Relaxed surfaces of TiRhZn (P-3m1)

Miller indices refer to the conventional cell with roughly a = 4.4 Å, c = 5.3 Å. A slab's termination, or an adsorbate's site, needn't be the most stable one. Unless it was free, the lattice is the bulk crystal's, which may come from another functional.

A (11-20) slab with CO added as an adsorbate (CORh8Ti8Zn8), relaxed in RPBE with the first 12 atoms held:
26
Lattice="5.3439 0 0 0 7.6791 0 0 0 21.3503" pbc="T T F"
Zn 0 0 5.908
Zn 2.672 0 6.09
Ti 4.227 2.626 6.134
Ti 1.117 5.053 6.134
Rh 1.465 2.472 6.267
Rh 3.879 5.207 6.267
Ti 0.992 1.252 8.305
Rh 3.757 1.329 8.328
Zn 0 3.84 8.301
Zn 2.672 3.84 8.312
Rh 1.587 6.35 8.328
Ti 4.352 6.427 8.305
Rh 1.591 2.519 10.452
Ti 4.339 2.595 10.537
Rh 3.763 5.177 10.517
Zn 5.314 0.012 10.594
Ti 0.987 5.108 10.568
Zn 2.655 7.664 10.552
Rh 3.917 1.48 12.639
Ti 1.13 1.292 12.743
Zn 2.625 3.814 12.655
Rh 1.358 6.177 12.743
Ti 4.27 6.483 12.84
Zn 5.3 3.837 12.891
C 2.508 0.086 13.671
O 3.204 7.009 14.467

A (11-20) slab with CO added as an adsorbate (CORh8Ti8Zn8), relaxed in RPBE with the first 12 atoms held:
26
Lattice="5.3439 0 0 0 7.6791 0 0 0 21.3503" pbc="T T F"
Zn 0 0 5.908
Zn 2.672 0 6.09
Ti 4.227 2.626 6.134
Ti 1.117 5.053 6.134
Rh 1.465 2.472 6.267
Rh 3.879 5.207 6.267
Ti 0.992 1.252 8.305
Rh 3.757 1.329 8.328
Zn 0 3.84 8.301
Zn 2.672 3.84 8.312
Rh 1.587 6.35 8.328
Ti 4.352 6.427 8.305
Rh 1.554 2.515 10.507
Ti 4.328 2.598 10.527
Ti 0.993 5.085 10.543
Zn 2.651 0.009 10.555
Rh 3.765 5.22 10.575
Zn 5.339 7.674 10.562
Rh 3.877 1.419 12.561
Ti 1.092 1.276 12.728
Zn 2.631 3.84 12.694
Ti 4.22 6.508 12.737
Rh 1.526 6.401 12.846
Zn 5.308 3.875 12.869
C 1.744 6.712 14.705
O 1.789 6.811 15.868
